Relaxed structures from a DFT study of the reaction MoO2Cl2* → MoO2Cl* + Cl* on Mo(110) precovered with 7.1 NH per nm²

They can include metastable forms and reference structures, such as a clean host or a free molecule. Learned potentials proposed many of the starting structures, and made any amorphous part.

A slab (H8Mo64N8), relaxed in rev-vdW-DF2 with the first 32 atoms held:
80
Lattice="10.9074 0 0 -3.6358 10.2836 0 0 0 22.5" pbc="T T F"
Mo 0 0 6
Mo 2.727 0 6
Mo 5.454 0 6
Mo 8.181 0 6
Mo -0.909 2.571 6
Mo 1.818 2.571 6
Mo 4.545 2.571 6
Mo 7.272 2.571 6
Mo -1.818 5.142 6
Mo 0.909 5.142 6
Mo 3.636 5.142 6
Mo 6.363 5.142 6
Mo -2.727 7.713 6
Mo 0 7.713 6
Mo 2.727 7.713 6
Mo 5.454 7.713 6
Mo 0.909 1.285 8.226
Mo 3.636 1.285 8.226
Mo 6.363 1.285 8.226
Mo 9.089 1.285 8.226
Mo 0 3.856 8.226
Mo 2.727 3.856 8.226
Mo 5.454 3.856 8.226
Mo 8.181 3.856 8.226
Mo -0.909 6.427 8.226
Mo 1.818 6.427 8.226
Mo 4.545 6.427 8.226
Mo 7.272 6.427 8.226
Mo -1.818 8.998 8.226
Mo 0.909 8.998 8.226
Mo 3.636 8.998 8.226
Mo 6.363 8.998 8.226
Mo 1.844 2.498 10.446
Mo -0.903 2.595 10.417
Mo 9.084 5.118 10.417
Mo 6.336 5.215 10.446
Mo 0.005 0.018 10.475
Mo 5.467 0.006 10.481
Mo 8.183 0.075 10.467
Mo 4.559 2.574 10.471
Mo 7.266 2.639 10.452
Mo 0.914 5.073 10.451
Mo 3.622 5.139 10.471
Mo -0.003 7.638 10.467
Mo 2.713 7.707 10.481
Mo 8.175 7.695 10.475
Mo 5.439 7.79 10.464
Mo -0.895 10.206 10.464
Mo 0.866 1.299 12.613
Mo 0.015 3.828 12.571
Mo 8.166 3.886 12.571
Mo 7.316 6.414 12.613
Mo 3.67 0.906 12.716
Mo 9.049 1.352 12.689
Mo 6.2 1.659 12.698
Mo 2.804 3.513 12.674
Mo 5.378 4.2 12.675
Mo 1.981 6.054 12.697
Mo -0.868 6.361 12.688
Mo 4.511 6.806 12.715
Mo 1.017 8.595 12.726
Mo -1.783 8.952 12.733
Mo 6.327 9.045 12.733
Mo 3.527 9.401 12.726
N 4.501 2.578 13.736
N 3.679 5.135 13.736
N 5.418 0.003 13.777
N 2.762 7.709 13.777
N 2.095 0.332 13.969
N 6.086 7.382 13.969
N -0.502 7.904 14.018
N 5.047 10.091 14.018
H 5.415 0.028 14.808
H 4.499 2.604 14.767
H 3.679 5.108 14.767
H 2.765 7.684 14.807
H 2.059 0.346 14.995
H 6.123 7.368 14.994
H -0.534 7.883 15.044
H 5.079 10.111 15.044
